Relaxed surfaces of Sb2Cd7Mg16Te23 (P1)

Miller indices refer to the conventional cell with roughly a = 9.2 Å, b = 13.7 Å, c = 12.9 Å, alpha = 90.0°, beta = 90.0°, gamma = 90.0°. A slab's termination, or an adsorbate's site, needn't be the most stable one. Unless it was free, the lattice is the bulk crystal's, which may come from another functional.

A (010) slab (7 Cd, 16 Mg, 2 Sb and 23 Te atoms), relaxed in r2SCAN with the first 16 atoms held:
48
Lattice="9.1503 0 0 -0.222 13.0414 0 0 0 26.0574" pbc="T T F"
Cd 4.579 0.001 11.813
Te 6.891 1.653 11.781
Mg 4.446 6.479 11.837
Cd 9.026 6.524 11.834
Te 2.204 8.147 11.835
Te 6.69 8.147 11.842
Mg 0.022 0.026 11.896
Te 2.265 1.658 11.857
Cd 6.824 3.239 14.146
Mg 2.255 3.258 14.148
Te 4.509 4.893 14.137
Cd 2.113 9.802 14.146
Mg 6.666 9.753 14.137
Te 8.914 11.413 14.14
Te -0.021 4.895 14.162
Te 4.426 11.438 14.164
Sb 2.125 1.692 7.019
Te 2.141 8.316 7.103
Te 6.756 8.302 7.1
Sb -0.167 12.898 7.111
Te 6.913 1.588 7.201
Mg 4.445 0.326 7.707
Mg 9.029 6.967 7.796
Cd 4.446 6.983 7.865
Mg 2.175 3.118 9.426
Mg 6.848 3.229 9.469
Te -0.052 4.857 9.538
Mg 2.129 9.725 9.488
Mg 6.714 9.713 9.482
Te 4.486 4.778 9.578
Te 4.415 11.325 9.554
Te -0.17 11.398 9.649
Te 2.275 1.564 16.369
Te 6.86 1.561 16.441
Te 2.172 8.089 16.426
Te 6.742 8.083 16.366
Mg -0.108 6.47 16.512
Mg 4.467 6.458 16.501
Mg -0.218 12.975 16.512
Mg 4.35 12.995 16.528
Cd 2.203 3.719 18.141
Cd 6.675 10.238 18.138
Mg 6.789 3.69 18.17
Mg 2.108 10.198 18.176
Te 4.521 5.028 18.875
Te 9.045 5.035 18.887
Te -0.157 11.54 18.882
Te 4.365 11.545 18.892

A (010) slab (7 Cd, 16 Mg, 2 Sb and 23 Te atoms), relaxed in r2SCAN with the first 16 atoms held:
48
Lattice="9.1503 0 0 -0.222 13.0414 0 0 0 26.033" pbc="T T F"
Cd 6.824 3.239 11.849
Te 4.509 4.893 11.84
Cd 2.113 9.802 11.85
Mg 6.666 9.753 11.84
Te 8.914 11.413 11.843
Mg 2.255 3.258 11.851
Te -0.021 4.895 11.865
Te 4.426 11.438 11.867
Mg 0.018 0.048 14.074
Te 2.291 1.631 14.114
Mg 4.434 6.483 14.143
Mg 9.034 6.518 14.144
Te 2.17 8.124 14.148
Te 6.72 8.099 14.1
Mg 4.575 0.012 14.157
Te 6.858 1.628 14.199
Te -0.074 4.988 7.039
Te 4.393 11.503 7.033
Te 4.496 5.01 7.127
Te -0.18 11.529 7.123
Mg 2.21 3.698 7.793
Mg 6.792 3.711 7.793
Mg 2.111 10.221 7.787
Mg 6.681 10.221 7.789
Cd -0.105 6.441 9.447
Cd 4.348 12.967 9.434
Te 6.882 1.592 9.539
Mg 4.473 6.466 9.483
Mg -0.211 12.986 9.477
Te 2.257 1.611 9.584
Te 2.197 8.122 9.554
Te 6.724 8.128 9.571
Te -0.152 11.422 16.336
Te 4.501 4.789 16.404
Te -0.049 4.891 16.408
Te 4.397 11.357 16.378
Mg 6.867 3.248 16.488
Mg 2.143 9.718 16.488
Cd 6.713 9.671 16.503
Cd 2.176 3.026 16.658
Cd 4.45 6.974 18.128
Mg 9.029 6.969 18.188
Mg 4.437 0.311 18.271
Te 6.911 1.579 18.754
Te 2.145 8.323 18.878
Te 6.754 8.29 18.947
Sb 8.929 12.84 18.872
Sb 2.105 1.633 19.062

A (100) slab (14 Cd, 32 Mg, 4 Sb and 46 Te atoms), relaxed in r2SCAN with the first 48 atoms held:
96
Lattice="13.0433 0 0 -0.0011 13.8609 0 0 0 30.6944" pbc="T T F"
Te 4.802 5.743 11.886
Mg 12.931 8.074 11.878
Te 4.799 10.427 11.884
Te 4.815 1.156 12.024
Mg 6.407 3.459 11.974
Mg 12.977 3.473 12.005
Cd 6.414 8.076 12
Mg 6.401 12.717 11.99
Cd 12.965 12.693 12.012
Te 11.361 1.183 12.052
Te 11.349 5.762 12.091
Te 11.318 10.367 12.126
Te 1.751 8.078 14.015
Mg 3.251 5.727 14.199
Mg 3.239 10.434 14.197
Cd 3.122 1.167 14.311
Mg 9.639 1.158 14.263
Te 7.984 3.417 14.288
Te 1.511 3.516 14.315
Te 8.051 8.112 14.343
Te 8.031 12.724 14.262
Cd 9.621 5.737 14.353
Mg 9.627 10.433 14.355
Te 1.534 12.663 14.352
Sb 12.762 8.095 16.339
Te 11.259 1.163 16.54
Te 4.787 5.764 16.518
Te 4.763 10.376 16.528
Te 4.738 1.184 16.643
Mg 12.935 3.393 16.598
Mg 6.363 3.464 16.574
Mg 6.361 8.074 16.581
Cd 6.368 12.717 16.57
Mg 12.912 12.78 16.605
Te 11.13 10.616 16.729
Te 11.167 5.572 16.751
Cd 2.92 5.892 18.699
Sb 1.299 8.164 18.691
Mg 3.01 10.403 18.719
Mg 3.063 1.173 18.892
Cd 9.609 1.171 18.861
Te 1.436 3.435 18.898
Te 7.93 3.47 18.887
Te 7.984 8.091 18.869
Te 1.462 12.743 18.876
Te 7.951 12.72 18.926
Mg 9.517 5.759 19.019
Mg 9.526 10.42 19.022
Te 4.781 5.766 7.138
Te 11.247 1.159 7.226
Te 4.739 10.393 7.184
Te 4.712 1.191 7.321
Sb 0.097 8.094 7.28
Te 11.29 5.882 7.406
Te 11.287 10.298 7.408
Mg 5.985 8.078 7.944
Mg 6.025 3.497 7.977
Mg 12.553 3.452 7.983
Cd 6.013 12.705 8.001
Mg 12.548 12.729 7.988
Cd 3.152 5.902 9.458
Mg 3.207 10.394 9.508
Mg 3.231 1.179 9.671
Cd 9.788 1.167 9.651
Te 1.592 3.46 9.744
Te 8.143 3.513 9.739
Te 8.115 8.087 9.705
Sb 1.52 8.154 9.675
Te 1.618 12.731 9.716
Mg 9.764 5.83 9.785
Mg 9.768 10.338 9.791
Te 8.172 12.67 9.778
Te 4.687 5.765 21.005
Te 4.671 10.424 21.005
Te 4.728 1.157 21.123
Mg 12.806 8.087 21.098
Te 11.245 1.181 21.188
Mg 6.303 3.479 21.218
Mg 12.87 3.476 21.244
Te 11.219 5.763 21.201
Cd 6.317 8.091 21.237
Te 11.189 10.392 21.236
Mg 6.304 12.703 21.239
Cd 12.892 12.704 21.275
Mg 2.609 5.785 22.79
Mg 2.599 10.404 22.807
Cd 2.568 1.17 22.896
Mg 9.071 1.152 22.883
Cd 9.031 5.779 22.942
Mg 9.064 10.404 22.976
Te 1.305 8.093 23.415
Te 7.733 3.431 23.598
Te 1.297 3.521 23.595
Te 7.769 12.718 23.592
Te 7.733 8.114 23.673
Te 1.329 12.676 23.668
